Relaxed surfaces of Hf5Al3N (P63/mcm)

Miller indices refer to the conventional cell with roughly a = 8.1 Å, c = 5.7 Å. A slab's termination, or an adsorbate's site, needn't be the most stable one. Unless it was free, the lattice is the bulk crystal's, which may come from another functional.

A (10-10) slab (12 Al, 20 Hf and 4 N atoms), relaxed in r2SCAN with the first 12 atoms held:
36
Lattice="5.6511 0 0 0 8.0533 0 0 0 27.607" pbc="T T F"
Hf 4.238 3.121 11.886
Hf 1.413 4.933 11.886
Hf 0 0 12.641
Hf 2.826 0 12.641
Al 1.413 2.401 13.133
Al 4.238 5.653 13.133
Al 4.238 1.626 14.474
Al 1.413 6.427 14.474
Hf 0 4.027 14.966
Hf 2.826 4.027 14.966
Hf 1.413 0.906 15.721
Hf 4.238 7.147 15.721
Al 1.413 2.412 7.423
Al 4.238 5.642 7.423
Hf 0 0 8.012
Hf 2.826 0 8.012
Hf 4.238 3.11 8.765
Hf 1.413 4.943 8.765
Al 4.238 0.775 10.322
Hf 1.413 2.203 10.306
N 0 4.027 10.295
N 2.826 4.027 10.295
Hf 4.238 5.85 10.306
Al 1.413 7.278 10.322
N 0 0 17.312
N 2.826 0 17.312
Hf 4.238 1.824 17.301
Al 1.413 3.251 17.285
Al 4.238 4.802 17.285
Hf 1.413 6.23 17.301
Hf 1.413 0.916 18.842
Hf 4.238 7.137 18.842
Hf 0 4.027 19.595
Hf 2.826 4.027 19.595
Al 4.238 1.615 20.184
Al 1.413 6.438 20.184

A (11-22) slab (30 Al, 50 Hf and 10 N atoms), relaxed in r2SCAN with the first 24 atoms held:
90
Lattice="9.8382 0 0 0 13.9488 0 0 0 25.6746" pbc="T T F"
Hf 1.503 5.405 11.16
Al 6.315 6.974 11.236
Hf 1.503 8.544 11.16
Al 0.127 0 12.126
Hf 4.939 1.569 12.201
Hf 4.939 12.38 12.201
Al 9.269 4.158 12.615
Al 9.269 9.791 12.615
Hf 9.116 6.974 12.722
N 6.492 0 12.837
Hf 1.573 2.325 12.837
Hf 6.492 4.65 12.837
N 1.573 6.974 12.837
Hf 6.492 9.299 12.837
Hf 1.573 11.624 12.837
Hf 3.868 6.974 12.953
Al 3.715 4.158 13.06
Al 3.715 9.791 13.06
Al 3.018 0 13.549
Hf 8.045 1.569 13.473
Hf 8.045 12.38 13.473
Al 6.669 6.974 14.439
Hf 1.643 5.405 14.514
Hf 1.643 8.544 14.514
Al 6.693 0 7.541
Hf 1.864 1.581 7.949
Hf 1.864 12.367 7.949
Hf 3.217 4.489 8.046
Hf 3.217 9.46 8.046
Hf 8.137 2.251 8.072
Al 6.076 4.098 8.089
Al 6.076 9.851 8.089
Hf 8.137 11.698 8.072
N 3.269 0 8.232
Hf 6.114 6.974 8.323
Al 0.521 4.122 8.414
Al 0.521 9.827 8.414
Hf 0.42 6.974 8.472
N 8.139 6.974 8.496
Al 9.581 0 8.848
Hf 4.803 1.542 8.957
Hf 4.803 12.407 8.957
Al 3.265 6.974 9.411
Hf 8.24 5.332 9.967
Hf 8.24 8.616 9.967
Al 2.706 2.855 10.314
Al 2.706 11.094 10.314
Hf 9.717 2.304 10.488
Hf 4.766 4.794 10.475
Hf 4.766 9.154 10.475
Hf 9.717 11.645 10.488
Hf 2.554 0 10.559
N 4.839 0 10.551
Hf 7.191 0 10.647
Al 6.918 2.84 10.629
N 9.809 6.974 10.569
Al 6.918 11.109 10.629
Hf 5.793 0 15.028
Al 6.066 2.84 15.046
Al 6.066 11.109 15.046
Hf 0.592 0 15.115
N 8.145 0 15.124
N 3.175 6.974 15.105
Hf 3.267 2.304 15.186
Hf 8.218 4.794 15.199
Hf 8.218 9.154 15.199
Hf 3.267 11.645 15.186
Al 0.439 2.855 15.361
Al 0.439 11.094 15.361
Hf 4.743 5.332 15.707
Hf 4.743 8.616 15.707
Al 9.719 6.974 16.263
Hf 8.181 1.542 16.718
Hf 8.181 12.407 16.718
Al 3.402 0 16.827
Hf 2.726 6.974 17.203
N 4.844 6.974 17.178
Al 2.625 4.122 17.26
Al 2.625 9.827 17.26
N 9.715 0 17.443
Hf 6.87 6.974 17.352
Hf 4.847 2.251 17.603
Al 6.908 4.098 17.586
Hf 9.767 4.489 17.629
Hf 9.767 9.46 17.629
Al 6.908 9.851 17.586
Hf 4.847 11.698 17.603
Hf 1.282 1.581 17.725
Hf 1.282 12.367 17.725
Al 6.291 0 18.134

A (10-11) slab (18 Al, 30 Hf and 6 N atoms), relaxed in r2SCAN with the first 20 atoms held:
54
Lattice="8.0533 0 0 4.0267 8.9764 0 0 0 27.6065" pbc="T T F"
Hf 8.959 7.445 11.325
Al 1.626 2.259 11.891
Hf 4.027 8.921 11.947
Al 3.252 6.226 12.313
Hf 6.241 6.226 12.313
Al 5.653 1.216 12.735
Hf 4.027 3.53 12.679
Hf 8.959 5.007 13.301
N 8.053 7.115 13.411
Hf 3.121 0.247 13.52
Hf 8.053 1.724 14.142
Al 6.427 4.038 14.086
Al 4.801 8.005 14.508
Hf 9.865 8.005 14.508
Al 2.401 2.995 14.931
Hf 4.027 5.309 14.874
Hf 7.147 6.785 15.496
N 8.053 8.894 15.606
Hf 4.933 2.026 15.716
Al 9.679 5.816 16.281
Hf 4.324 5.245 7.609
Al 5.713 7.946 7.729
Al 3.289 2.646 7.814
Al 9.712 6.442 8.13
Hf 6.19 2.899 8.269
Hf 8.283 8.825 8.253
Hf 0.94 1.595 9.136
N 8.006 3.568 9.079
Hf 7.164 5.706 9.229
Hf 3.855 7.149 9.631
Al 6.441 0.59 9.788
Hf 9.848 4.424 10.085
Al 4.791 4.512 10.205
Hf 3.98 1.77 10.392
Al 6.416 8.367 10.41
Hf 7.112 3.25 11.248
N 8.074 5.338 11.222
Hf 8.081 3.52 16.377
Hf 2.2 0.772 16.667
Al 7.31 0.773 16.674
Al 5.666 4.723 17.024
Hf 4.141 7.091 17.157
Hf 9 8.51 17.631
N 4.043 1.67 17.721
Hf 3.098 3.797 17.772
Hf 7.866 5.365 18.629
Hf 5.952 2.53 18.662
Al 6.389 7.746 18.789
Al 8.847 2.578 18.946
Al 10.41 6.378 19.168
Hf 11.857 8.963 19.305
Hf 3.285 1.5 19.639
N 4.321 3.298 19.846
Hf 4.857 5.267 19.774

A (0001) slab (12 Al, 20 Hf and 4 N atoms), relaxed in r2SCAN with the first 15 atoms held:
36
Lattice="8.0533 0 0 -4.0267 6.9744 0 0 0 26.3021" pbc="T T F"
Al 3.252 0 11.738
Hf 6.241 0 11.738
Hf 0.906 1.569 11.738
Al -1.626 2.816 11.738
Al 2.401 4.158 11.738
Hf -3.121 5.405 11.738
N 0 0 13.151
Hf 4.027 2.325 13.151
Hf 0 4.65 13.151
Hf 1.812 0 14.564
Al 4.801 0 14.564
Hf -0.906 1.569 14.564
Al 1.626 2.816 14.564
Al -2.401 4.158 14.564
Hf 3.121 5.405 14.564
Hf 4.027 2.325 7.461
Hf 0 4.65 7.461
Al 4.837 0 8.783
Al 1.608 2.785 8.783
Al -2.419 4.189 8.783
Hf 1.944 0 9.159
Hf -0.972 1.683 9.159
Hf 3.055 5.291 9.159
N 0 0 10.223
Hf 4.027 2.325 10.225
Hf 0 4.65 10.225
N 0 0 15.822
Hf 4.027 2.325 16.152
Hf 0 4.65 16.152
Hf 6.301 0 17.249
Hf 0.876 1.517 17.249
Hf -3.151 5.457 17.249
Al 3.302 0 17.384
Al -1.651 2.859 17.384
Al 2.376 4.115 17.384
N 0 0 18.345

A (11-21) slab (24 Al, 40 Hf and 8 N atoms), relaxed in r2SCAN with the first 26 atoms held:
72
Lattice="9.8382 0 0 -0.0501 9.8381 0 0 0 27.2155" pbc="T T F"
Hf 9.668 9.717 11.845
Al 7.646 1.789 11.997
Al 1.75 7.655 11.997
Al 2.092 2.103 12.312
Hf 4.869 1.598 12.501
Hf 1.573 4.877 12.501
N 8.115 8.156 12.501
Al 4.349 4.372 12.69
Al 8.634 4.686 13.005
Al 4.641 8.658 13.005
Hf 6.562 6.595 13.157
Hf 6.492 3.229 14.141
Hf 3.196 6.508 14.141
Hf 9.668 7.493 14.059
Hf 7.443 9.706 14.059
N 9.738 9.788 14.141
Hf 2.245 0.031 14.223
Hf 0.02 2.245 14.223
Hf 3.126 3.142 15.124
Al 5.046 1.079 15.276
Al 1.053 5.052 15.276
Al 5.338 5.366 15.591
N 1.573 1.581 15.78
Hf 8.115 4.86 15.78
Hf 4.819 8.14 15.78
Al 7.595 7.634 15.969
Hf 6.29 0.066 7.622
N 3.366 3.383 7.568
Hf 0.034 6.29 7.622
Hf 3.441 1.213 7.81
Hf 1.195 3.447 7.81
Hf 5.572 3.405 7.869
Hf 3.376 5.589 7.869
Al 8.255 4.258 8.504
Al 4.216 8.276 8.504
Hf 6.421 6.454 8.707
Al 8.458 8.501 8.707
Hf 8.258 1.428 9.193
Hf 1.386 8.265 9.193
N 4.878 4.903 9.276
Al 1.261 1.268 9.483
Al 5.497 1.518 9.829
Al 1.49 5.504 9.829
Hf 3.375 3.392 10.073
Hf 9.742 3.323 10.774
Hf 3.274 9.759 10.774
Hf 6.47 4.224 10.851
Hf 4.191 6.491 10.851
N 6.492 6.525 10.853
Hf 8.832 6.622 10.932
Hf 6.576 8.866 10.932
Al 7.973 2.105 16.336
Al 2.064 7.984 16.336
Hf 0.006 0.006 16.415
Hf 3.086 0.88 17.291
Hf 0.864 3.09 17.291
N 3.161 3.177 17.338
Hf 5.522 3.173 17.422
Hf 3.145 5.538 17.422
Hf 9.736 6.615 17.475
Hf 6.565 9.77 17.475
Hf 6.159 6.19 18.247
Al 8.349 4.378 18.565
Al 4.335 8.371 18.565
N 4.749 4.773 18.786
Al 8.715 8.76 19.006
Hf 8.11 1.708 19.139
Hf 1.667 8.118 19.139
Al 0.989 0.994 19.211
Hf 3.392 3.409 19.433
Al 5.062 1.078 19.481
Al 1.052 5.067 19.481

A (21-32) slab (36 Al, 60 Hf and 12 N atoms), relaxed in r2SCAN with the first 40 atoms held:
108
Lattice="9.8382 0 0 3.3463 16.738 0 0 0 25.9224" pbc="T T F"
Hf 6.642 8.33 10.712
Hf 8.316 16.699 10.712
Al 5.489 2.644 11.441
Hf 8.265 3.176 11.355
Al 8.088 5.999 11.405
Hf 9.939 11.545 11.355
Hf 3.466 12.527 11.467
Hf 10.008 8.051 11.66
Al 1.204 2.89 11.812
Hf 5.691 14.697 11.901
N 1.723 6.392 11.997
N 3.396 14.761 11.997
Hf 10.94 14.825 12.094
Al 2.243 9.895 12.183
Hf 3.276 4.733 12.335
Hf 9.818 0.258 12.528
Hf 3.346 1.239 12.64
Al 5.197 6.785 12.59
Hf 5.019 9.608 12.64
Al 7.796 10.141 12.554
Hf 6.642 4.455 13.282
Hf 8.316 12.824 13.282
Al 8.138 15.646 13.332
Hf 10.008 5.436 13.395
Al 5.539 12.291 13.369
Hf 6.712 0.961 13.588
Al 11.092 12.537 13.74
Hf 2.395 7.607 13.829
N 9.939 7.671 13.925
N 11.612 16.04 13.925
Hf 7.644 7.734 14.021
Al 8.785 2.804 14.11
Hf 3.327 14.38 14.262
Al 4.5 3.05 14.481
Hf 9.869 9.905 14.455
Al 5.247 16.433 14.518
Hf 1.723 2.517 14.567
Hf 3.396 10.886 14.567
Hf 5.019 5.733 15.21
Hf 6.693 14.102 15.21
Hf 3.634 9.12 7.528
Hf 1.572 0.368 7.583
Al 1.202 3.768 7.675
Al 8.422 0.346 7.769
Al 4.318 0.311 8.005
Hf 3.573 5.368 8.029
Hf 6.449 10.156 7.953
N 6.532 12.336 8.124
Al 5.607 7.353 8.25
Hf 8.666 12.309 8.348
N 4.897 3.836 8.39
Hf 4.313 12.323 8.414
Al 11.292 7.497 8.458
Hf 6.273 2.308 8.647
Hf 9.857 15.262 8.66
Al 8.449 4.346 8.784
Hf 8.496 7.157 8.766
Hf 6.482 14.496 8.811
Al 11.396 13.016 9.328
Hf 9.973 1.945 9.399
Hf 11.525 10.126 9.372
Al 8.688 9.836 9.546
Hf 3.298 2.838 9.594
Hf 3.428 15.193 9.77
Al 4.442 10.039 9.98
N 3.363 5.148 10.149
Hf 5.688 5.092 10.068
N 4.999 13.5 10.096
Hf 10.875 5.215 10.218
Al 2.204 0.234 10.253
Al 7.758 0.44 10.499
Hf 3.293 7.388 10.628
Hf 6.534 11.842 10.567
Al 8.459 13.909 10.706
Al 4.876 8.522 15.217
Hf 10.042 15.044 15.295
Al 2.231 5.254 15.424
Hf 6.801 10.589 15.355
Hf 8.952 0.479 15.705
Al 7.785 5.459 15.67
N 6.626 0.546 15.774
N 8.336 8.931 15.827
Hf 4.3 0.602 15.854
Al 8.893 12.393 15.942
Hf 9.907 7.238 16.152
Hf 6.69 2.856 16.328
Al 4.647 12.595 16.376
Hf 9.854 3.749 16.524
Al 1.939 9.415 16.595
Hf 11.648 12.305 16.551
Al 1.54 1.348 17.139
Hf 6.853 7.936 17.112
Hf 4.839 15.274 17.157
Hf 3.716 3.386 17.276
Hf 3.478 7.17 17.263
N 5.092 1.858 17.532
Hf 9.022 10.109 17.508
Al 11.882 14.935 17.464
Hf 4.669 10.122 17.574
Al 7.728 15.079 17.672
N 6.803 10.096 17.798
Hf 6.416 0.326 17.894
Al 5.671 5.383 17.918
Hf 6.886 12.276 17.969
Al 8.787 1.926 18.248
Al 1.567 5.348 18.154
Hf 8.416 5.326 18.339
Hf 9.701 13.311 18.394

A (21-31) slab (30 Al, 50 Hf and 10 N atoms), relaxed in r2SCAN with the first 29 atoms held:
90
Lattice="9.8382 0 0 3.1958 13.5049 0 0 0 26.5772" pbc="T T F"
Hf 3.176 1.715 11.194
Hf 6.542 0.78 11.512
Al 8.342 5.333 11.543
N 4.869 5.942 11.91
Al 11.234 6.551 12.278
Hf 3.196 11.104 12.309
Hf 6.562 10.169 12.627
Hf 8.165 2.761 12.707
Hf 3.316 4.587 12.926
Al 1.103 2.316 13.013
Hf 4.197 7.823 13.045
Al 7.595 13.148 12.967
N 6.492 7.922 13.105
Al 8.685 0.024 13.197
Al 5.388 2.697 13.243
Hf 8.787 8.021 13.165
Hf 9.668 11.258 13.284
Hf 4.819 13.084 13.503
Hf 6.422 5.676 13.583
Hf 9.788 4.741 13.901
Al 11.588 9.294 13.932
N 8.115 9.903 14.299
Hf 3.246 1.56 14.698
Al 4.641 10.512 14.667
Hf 6.612 0.625 15.016
Hf 11.411 6.722 15.096
Hf 6.562 8.548 15.315
Al 7.646 3.604 15.356
Al 4.349 6.277 15.402
Al 8.223 12.576 7.546
Hf 6.657 2.921 7.588
Hf 10.001 2.339 8.048
Hf 4.993 8.13 8.004
Al 10.965 5.185 8.076
N 0.103 0.082 8.261
Al 5.329 5.373 8.267
Al 7.836 8.176 8.264
Hf 7.757 0.114 8.384
Hf 9.904 10.403 8.43
Hf 2.339 0.162 8.502
Al 2.249 8.501 8.497
Hf 3.196 3.353 8.666
Hf 8.087 5.201 8.663
Hf 3.318 11.418 8.832
Hf 6.392 10.536 8.859
Al 5.055 1.276 9.098
N 1.627 2.013 9.572
Hf 9.865 7.072 9.875
Al 8.053 2.665 9.952
Hf 3.329 6.241 10.207
Hf 8.136 12.189 10.379
Al 4.32 9.199 10.488
Al 11.017 11.963 10.583
Hf 9.934 0.676 10.661
Hf 0.941 3.934 10.707
N 3.257 3.946 10.738
Al 8.476 9.435 10.68
Hf 5.594 4.07 10.784
Hf 6.395 7.27 10.841
Al 5.336 12.237 10.866
Hf 11.295 9.183 11.116
Hf 7.382 11.768 15.43
Al 1.983 3.886 15.549
N 9.704 11.885 15.455
Hf 12.025 11.894 15.487
Hf 9.675 1.636 15.556
Al 8.597 6.598 15.687
Hf 4.863 3.589 15.852
Hf 9.64 9.597 15.979
Hf 3.174 8.745 16.288
Al 4.934 13.154 16.264
N 8.13 0.258 16.622
Al 4.701 1.026 17.146
Hf 6.519 5.322 17.364
Hf 9.692 4.431 17.462
Hf 9.76 12.446 17.534
Hf 4.855 10.639 17.562
Hf 7.462 2.122 17.683
Hf 3.108 5.48 17.838
Al 10.856 7.61 17.79
Hf 1.968 2.235 17.882
N 9.626 2.153 17.885
Al 5.24 7.733 17.932
Al 7.616 10.396 17.914
Al 11.774 10.543 18.079
Hf 8.084 7.64 18.182
Hf 12.803 13.417 18.15
N 1.686 4.207 18.332
Al 4.955 3.229 18.689
Hf 6.328 12.843 18.654

A (11-20) slab (18 Al, 30 Hf and 6 N atoms), relaxed in r2SCAN with the first 18 atoms held:
54
Lattice="5.6511 0 0 0 13.9488 0 0 0 26.6773" pbc="T T F"
Hf 4.238 6.974 11.527
Al 4.238 4.158 11.713
Al 4.238 9.791 11.713
Hf 1.413 5.405 12.433
Hf 1.413 8.544 12.433
Al 4.238 0 12.564
Hf 0 2.325 13.339
Hf 2.826 2.325 13.339
N 0 6.974 13.339
N 2.826 6.974 13.339
Hf 0 11.624 13.339
Hf 2.826 11.624 13.339
Al 1.413 0 14.113
Hf 4.238 5.405 14.245
Hf 4.238 8.544 14.245
Al 1.413 4.158 14.965
Al 1.413 9.791 14.965
Hf 1.413 6.974 15.151
Al 4.238 2.753 7.545
Al 4.238 11.196 7.545
Hf 4.238 0 7.698
Hf 1.413 1.607 8.463
Al 4.238 6.974 8.495
Hf 1.413 12.342 8.463
N 0.009 0 9.309
N 2.817 0 9.309
Hf 2.879 4.563 9.269
Hf 5.598 4.563 9.269
Hf 2.879 9.386 9.269
Hf 5.598 9.386 9.269
Al 1.413 6.974 10.009
Hf 4.238 1.605 10.265
Hf 4.238 12.344 10.265
Al 1.413 2.826 10.947
Al 1.413 11.123 10.947
Hf 1.413 0 11.141
Hf 4.238 0 15.536
Al 4.238 2.826 15.73
Al 4.238 11.123 15.73
Hf 1.413 1.605 16.413
Hf 1.413 12.344 16.413
Al 4.238 6.974 16.668
N 2.834 0 17.368
N 5.643 0 17.368
Hf 0.053 4.563 17.408
Hf 2.772 4.563 17.408
Hf 0.053 9.386 17.408
Hf 2.772 9.386 17.408
Hf 4.238 1.607 18.215
Al 1.413 6.974 18.182
Hf 4.238 12.342 18.215
Hf 1.413 0 18.979
Al 1.413 2.753 19.132
Al 1.413 11.196 19.132

A (10-12) slab (24 Al, 40 Hf and 8 N atoms), relaxed in r2SCAN with the first 28 atoms held:
72
Lattice="8.0533 0 0 0 15.05 0 0 0 25.2232" pbc="T T F"
Hf 7.147 4.107 10.839
Hf 4.933 11.632 10.839
Hf 0 7.492 10.992
Hf 4.027 15.017 10.992
Hf 1.812 2.652 11.428
Al 4.801 2.652 11.428
Hf 2.215 10.177 11.428
Al 7.279 10.177 11.428
Hf 4.027 5.338 11.865
Hf 0 12.863 11.865
Hf 7.147 1.198 12.017
Hf 4.933 8.723 12.017
Al 1.626 0.042 12.486
Al 2.401 7.567 12.486
N 0 3.183 12.738
N 4.027 10.708 12.738
Al 6.427 6.324 12.989
Al 5.653 13.849 12.989
Hf 0.906 5.168 13.458
Hf 3.121 12.693 13.458
Hf 4.027 1.028 13.61
Hf 0 8.553 13.61
Al 3.252 3.713 14.047
Hf 6.241 3.713 14.047
Al 0.775 11.238 14.047
Hf 5.839 11.238 14.047
Hf 4.027 6.398 14.483
Hf 0 13.923 14.483
N 7.969 1.251 7.91
Al 6.414 4.319 7.914
N 4.111 8.776 7.91
Al 5.666 11.844 7.914
Hf 0.159 6.31 8.295
Hf 3.867 13.835 8.295
Hf 0.828 3.017 8.371
Hf 3.199 10.542 8.371
Al 3.257 1.551 8.747
Al 0.77 9.076 8.747
Hf 6.256 1.614 8.95
Hf 5.824 9.139 8.95
Hf 3.924 4.184 9.13
Hf 0.102 11.709 9.13
Hf 0.874 0.14 9.407
Hf 3.153 7.665 9.407
Al 5.717 6.381 9.789
Al 6.363 13.906 9.789
N 0.005 2.148 10.266
N 4.022 9.673 10.266
Al 1.645 5.267 10.36
Al 2.382 12.792 10.36
Hf 0.914 2.191 14.56
Hf 3.113 9.716 14.56
Al 6.417 1.115 15.081
Al 5.663 8.639 15.081
N 0.003 4.285 15.386
N 4.024 11.81 15.386
Hf 7.093 6.276 15.777
Al 1.639 7.454 15.752
Hf 4.987 13.801 15.777
Al 2.388 14.979 15.752
Hf 4.12 2.197 16.35
Hf 7.96 9.722 16.35
Hf 1.907 4.676 16.358
Hf 2.12 12.201 16.358
Al 4.87 4.831 16.788
Al 7.21 12.356 16.788
Hf 7.155 3.167 16.964
Hf 4.925 10.692 16.964
Hf 7.918 0.101 17.156
Hf 4.162 7.626 17.156
Al 1.584 2.202 17.655
Al 2.442 9.727 17.655

A (20-21) slab (24 Al, 40 Hf and 8 N atoms), relaxed in r2SCAN with the first 27 atoms held:
72
Lattice="8.0533 0 0 4.0267 13.2808 0 0 0 26.6996" pbc="T T F"
Al 4.801 6.011 11.21
Hf 9.865 6.011 11.21
Hf 8.959 9.24 11.358
Hf 4.027 10.839 11.457
Al 9.679 12.3 11.78
N 8.053 7.214 11.951
Al 6.427 2.128 12.122
Hf 4.027 3.588 12.446
Hf 7.147 5.187 12.545
Al 3.252 8.416 12.693
Hf 6.241 8.416 12.693
Hf 7.147 11.645 12.842
Hf 4.027 13.244 12.941
Al 2.401 1.423 13.264
N 8.053 9.618 13.435
Al 1.626 4.532 13.606
Hf 4.027 5.993 13.93
Hf 8.959 7.592 14.029
Al 4.801 10.821 14.177
Hf 9.865 10.821 14.177
Hf 4.933 0.768 14.326
Hf 8.053 2.367 14.424
Al 5.653 3.828 14.748
N 8.053 12.023 14.919
Al 6.427 6.937 15.09
Hf 4.027 8.397 15.414
Hf 7.147 9.996 15.513
Al 5.57 8.492 7.749
N 4.448 13.242 7.983
Hf 8.109 9.504 8.118
Al 4.615 1.71 8.28
Hf 5.053 11.384 8.332
Hf 1.711 1.453 8.397
Hf 4.248 5.871 8.458
Hf 8.825 4.562 8.627
Al 9.764 7.314 8.683
N 8.049 2.596 9.035
Al 10.413 10.737 9.181
Hf 7.994 12.124 9.369
Hf 7.098 0.584 9.452
Al 3.237 3.619 9.675
Hf 6.224 3.704 9.832
Hf 7.112 6.925 9.906
Hf 3.934 8.389 9.942
Al 6.418 9.845 10.268
N 8.036 4.846 10.54
Al 5.616 13.059 10.682
Hf 3.989 1.167 10.95
Hf 0.919 2.797 11.175
Hf 6.214 13.189 15.617
Hf 3.095 3.153 15.668
Al 11.328 13.163 15.662
Hf 8.083 4.812 15.9
Al 2.459 6.198 16.212
N 4.028 1.14 16.334
Al 9.684 9.36 16.626
Hf 5.865 2.252 17.03
Hf 4.176 10.783 16.992
Hf 8.98 12.329 16.968
Al 0.798 2.347 17.184
Hf 5.016 5.333 17.203
Hf 8.199 7.022 17.644
Al 5.683 8.298 17.659
N 4.05 3.44 17.9
Hf 3.254 1.461 18.237
Al 6.348 12.002 18.22
Hf 7.811 0.065 18.399
Hf 2.265 4.564 18.357
Hf 2.965 7.828 18.525
Al 7.456 4.209 18.58
Hf 7.893 9.73 18.722
Al 10.47 10.682 19.078

A (21-30) slab (24 Al, 40 Hf and 8 N atoms), relaxed in r2SCAN with the first 28 atoms held:
72
Lattice="5.6511 0 0 0 21.3071 0 0 0 25.5443" pbc="T T F"
Hf 0 3.044 11.015
Hf 2.826 3.044 11.015
Hf 4.238 14.877 10.993
Al 1.413 10.683 11.201
Hf 4.238 6.24 11.322
Hf 1.413 16.589 11.586
Al 4.238 12.146 11.708
Hf 1.413 7.952 11.915
Hf 0 19.785 11.893
Hf 2.826 19.785 11.893
Al 1.413 0.907 12.215
Hf 1.413 13.507 12.179
Al 1.413 5.151 12.265
N 0 15.219 12.772
N 2.826 15.219 12.772
Al 4.238 3.98 13.279
Al 4.238 8.224 13.329
Hf 4.238 16.932 13.365
Hf 4.238 1.179 13.629
Hf 0 10.654 13.651
Hf 2.826 10.654 13.651
Al 1.413 18.292 13.837
Hf 4.238 13.85 13.958
Hf 1.413 2.892 14.222
Al 4.238 19.756 14.344
Hf 0 6.088 14.53
Hf 2.826 6.088 14.53
Hf 1.413 15.562 14.551
Al 4.032 10.019 7.847
N 3.222 0.084 8.034
Al 4.492 14.305 7.952
Hf 4.145 1.806 8.223
Hf 5.577 16.84 8.419
Al 1.405 3.078 8.523
Hf 4.217 7.371 8.537
Hf 2.89 16.599 8.522
Hf 4.137 19.789 8.838
Al 4.236 4.603 8.981
Hf 1.428 9.045 8.987
Hf 5.593 11.956 9.204
Hf 2.866 12.258 9.245
Hf 1.553 0.395 9.334
Al 1.222 14.567 9.546
Hf 1.393 5.879 9.595
Al 1.425 18.871 9.557
N 0.001 7.642 10.11
N 2.802 7.627 10.123
Al 4.287 0.615 10.744
Al 4.24 17.646 10.707
Hf 4.243 9.394 10.774
Al 1.462 8.517 14.801
Al 1.415 12.793 14.837
Hf 1.417 21.045 14.77
N 2.827 1.489 15.435
N 5.628 1.505 15.421
Hf 4.218 3.252 15.949
Al 4.25 11.568 15.987
Al 4.047 15.872 15.998
Hf 4.378 8.736 16.21
Hf 0.041 18.181 16.299
Hf 2.767 18.483 16.34
Hf 4.254 0.087 16.558
Al 1.41 4.529 16.563
Hf 1.311 10.65 16.706
Hf 1.391 1.761 17.007
Al 4.231 6.054 17.021
Hf 0.064 13.84 17.022
Hf 2.752 13.599 17.125
Hf 1.319 7.325 17.321
N 0.397 9.047 17.51
Al 1.666 16.134 17.592
Al 1.206 20.419 17.697
